Relaxed crystal structures

Li2Mn5O10 (P-1), relaxed in r2SCAN+U:
{"group": "P-1", "cell": {"a": 4.933, "b": 5.333, "c": 7.524, "alpha": 110.22, "beta": 100.44, "gamma": 101.8}, "sites": [["Li", "2i", 0.4553, 0.7347, 0.5925], ["Mn", "1a", 0, 0, 0], ["Mn", "2i", 0.1007, 0.2062, 0.6839], ["Mn", "2i", 0.3063, 0.6055, 0.1099], ["O", "2i", 0.0498, 0.5686, 0.8583], ["O", "2i", 0.1157, 0.8484, 0.5556], ["O", "2i", 0.2275, 0.9384, 0.2316], ["O", "2i", 0.3399, 0.2459, 0.9406], ["O", "2i", 0.457, 0.3931, 0.6677]]}

MnPt3O4 (Pm-3n), relaxed in r2SCAN+U:
{"group": "Pm-3n", "cell": {"a": 5.765}, "sites": [["Mn", "2a", 0, 0, 0], ["Pt", "6c", 0.25, 0, 0.5], ["O", "8e", 0.25, 0.25, 0.25]]}

Mn15WO32 (Fmmm), relaxed in r2SCAN+U:
{"group": "Fmmm", "cell": {"a": 12.582, "b": 12.52, "c": 11.603}, "sites": [["W", "4a", 0, 0, 0], ["Mn", "4b", 0, 0, 0.5], ["Mn", "8i", 0, 0, 0.2546], ["Mn", "8e", 0.25, 0.25, 0], ["Mn", "8f", 0.25, 0.25, 0.25], ["Mn", "16n", 0.2539, 0, 0.1265], ["Mn", "16m", 0, 0.254, 0.1255], ["O", "8g", 0.1528, 0, 0], ["O", "8g", 0.3488, 0, 0], ["O", "16n", 0.1532, 0, 0.2493], ["O", "16o", 0.097, 0.2504, 0], ["O", "16l", 0.0972, 0.25, 0.25], ["O", "32p", 0.2502, 0.1524, 0.125], ["O", "16m", 0, 0.0988, 0.1246], ["O", "16m", 0, 0.4037, 0.1242]]}

Mn23SbO48 (Cmmm), relaxed in r2SCAN+U:
{"group": "Cmmm", "cell": {"a": 12.508, "b": 12.446, "c": 8.697}, "sites": [["Sb", "2a", 0, 0, 0], ["Mn", "4k", 0, 0, 0.3398], ["Mn", "2b", 0.5, 0, 0], ["Mn", "4l", 0, 0.5, 0.3335], ["Mn", "4e", 0.25, 0.25, 0], ["Mn", "8m", 0.25, 0.25, 0.3336], ["Mn", "8o", 0.2532, 0, 0.1688], ["Mn", "4h", 0.2496, 0, 0.5], ["Mn", "8n", 0, 0.2534, 0.1679], ["Mn", "4j", 0, 0.2522, 0.5], ["O", "4g", 0.1566, 0, 0], ["O", "8o", 0.1533, 0, 0.3344], ["O", "4g", 0.3484, 0, 0], ["O", "8o", 0.3479, 0, 0.334], ["O", "8p", 0.0968, 0.2487, 0], ["O", "16r", 0.0972, 0.252, 0.3339], ["O", "16r", 0.2505, 0.1526, 0.1669], ["O", "8q", 0.2492, 0.1527, 0.5], ["O", "8n", 0, 0.0998, 0.174], ["O", "8n", 0, 0.4034, 0.1666], ["O", "4j", 0, 0.0983, 0.5], ["O", "4j", 0, 0.4034, 0.5]]}

Mn7RuO16 (Cmmm), relaxed in r2SCAN+U:
{"group": "Cmmm", "cell": {"a": 12.474, "b": 12.536, "c": 2.894}, "sites": [["Ru", "2a", 0, 0, 0], ["Mn", "2b", 0.5, 0, 0], ["Mn", "4e", 0.25, 0.25, 0], ["Mn", "4h", 0.2528, 0, 0.5], ["Mn", "4j", 0, 0.2544, 0.5], ["O", "4g", 0.1557, 0, 0], ["O", "4g", 0.3487, 0, 0], ["O", "8p", 0.0976, 0.2533, 0], ["O", "8q", 0.2487, 0.1527, 0.5], ["O", "4j", 0, 0.1043, 0.5], ["O", "4j", 0, 0.4047, 0.5]]}

Mn7IrO16 (Cmmm), relaxed in r2SCAN+U:
{"group": "Cmmm", "cell": {"a": 12.453, "b": 12.519, "c": 2.933}, "sites": [["Ir", "2a", 0, 0, 0], ["Mn", "2b", 0.5, 0, 0], ["Mn", "4e", 0.25, 0.25, 0], ["Mn", "4h", 0.2531, 0, 0.5], ["Mn", "4j", 0, 0.2547, 0.5], ["O", "4g", 0.1546, 0, 0], ["O", "4g", 0.3483, 0, 0], ["O", "8p", 0.0969, 0.2525, 0], ["O", "8q", 0.2484, 0.1526, 0.5], ["O", "4j", 0, 0.1027, 0.5], ["O", "4j", 0, 0.4049, 0.5]]}

Mn2RhO6 (P42/mnm), relaxed in r2SCAN+U:
{"group": "P4_2/mnm", "cell": {"a": 4.427, "c": 8.843}, "sites": [["Rh", "2a", 0, 0, 0], ["Mn", "4e", 0, 0, 0.3325], ["O", "4f", 0.3088, 0.3088, 0], ["O", "8j", 0.3012, 0.3012, 0.327]]}

MnRhO4 (I41md), relaxed in r2SCAN+U:
{"group": "I4_1md", "cell": {"a": 6.297, "c": 5.968}, "sites": [["Rh", "4a", 0, 0, 0], ["Mn", "4a", 0, 0, 0.5006], ["O", "8b", 0, 0.3057, 0.9927], ["O", "8b", 0, 0.304, 0.5105]]}

Mn4Rh3O14 (P42/mnm), relaxed in r2SCAN+U:
{"group": "P4_2/mnm", "cell": {"a": 4.446, "c": 20.763}, "sites": [["Rh", "2a", 0, 0, 0], ["Rh", "4e", 0, 0, 0.1446], ["Mn", "4e", 0, 0, 0.2855], ["Mn", "4e", 0, 0, 0.4283], ["O", "4f", 0.312, 0.312, 0], ["O", "8j", 0.311, 0.311, 0.1435], ["O", "8j", 0.301, 0.301, 0.2826], ["O", "8j", 0.3003, 0.3003, 0.428]]}

Mn2IrO6 (P42/mnm), relaxed in r2SCAN+U:
{"group": "P4_2/mnm", "cell": {"a": 4.475, "c": 8.968}, "sites": [["Ir", "2a", 0, 0, 0], ["Mn", "4e", 0, 0, 0.3335], ["O", "4f", 0.3055, 0.3055, 0], ["O", "8j", 0.3047, 0.3047, 0.3288]]}

MnRhO4 (P-421m), relaxed in r2SCAN+U:
{"group": "P-42_1m", "cell": {"a": 4.445, "c": 5.965}, "sites": [["Rh", "2c", 0, 0.5, 0.1281], ["Mn", "2c", 0, 0.5, 0.6205], ["O", "4e", 0.3072, 0.8072, 0.1335], ["O", "4e", 0.3016, 0.8016, 0.6146]]}

MnRhO4 (P21/c), relaxed in r2SCAN+U:
{"group": "P2_1/c", "cell": {"a": 5.376, "b": 4.421, "c": 5.382, "beta": 112.7}, "sites": [["Rh", "2a", 0, 0, 0], ["Mn", "2d", 0.5, 0, 0.5], ["O", "4e", 0.1643, 0.3031, 0.8553], ["O", "4e", 0.6494, 0.2862, 0.3294]]}
